Relaxed surfaces of Cu2HgSnTe3S (Cm)

Miller indices refer to the conventional cell with roughly a = 8.6 Å, b = 8.6 Å, c = 7.3 Å, beta = 125.6°. A slab's termination, or an adsorbate's site, needn't be the most stable one. Unless it was free, the lattice is the bulk crystal's, which may come from another functional.

A (001) slab with C added as an adsorbate (1 C, 4 Cu, 2 Hg, 2 S, 2 Sn and 6 Te atoms), relaxed in RPBE with the first 11 atoms held:
17
Lattice="6.2513 0 0 -0.006 6.2513 0 0 0 26.5515" pbc="T T F"
Cu 1.403 4.579 7.169
Te 5.905 2.879 7.314
Te 3.197 6.234 7.32
Hg 1.506 1.507 9.123
Sn 4.512 4.516 9.173
S 3.105 3.108 10.761
Te 6.135 6.141 10.9
Cu 4.504 1.735 12.026
Cu 1.731 4.506 12.026
Te 3.086 0.019 13.456
Te 0.016 3.086 13.456
Sn 0.991 1.001 15.117
Hg 4.567 4.055 15.612
Cu 3.975 0.788 16.042
C 5.688 5.973 16.313
Te 2.475 2.635 17.015
S 5.385 0.408 17.81

A (001) slab (4 Cu, 2 Hg, 2 S, 2 Sn and 6 Te atoms), relaxed in RPBE with the first 11 atoms held:
16
Lattice="6.2513 0 0 -0.006 6.2513 0 0 0 26.5515" pbc="T T F"
Cu 1.403 4.579 7.169
Te 5.905 2.879 7.314
Te 3.197 6.234 7.32
Hg 1.506 1.507 9.123
Sn 4.512 4.516 9.173
S 3.105 3.108 10.761
Te 6.135 6.141 10.9
Cu 4.504 1.735 12.026
Cu 1.731 4.506 12.026
Te 3.086 0.019 13.456
Te 0.016 3.086 13.456
Sn 1.436 1.436 15.293
Hg 4.595 4.608 15.298
S 0.099 6.199 16.777
Cu 4.781 1.396 17.035
Te 2.965 3.043 17.126
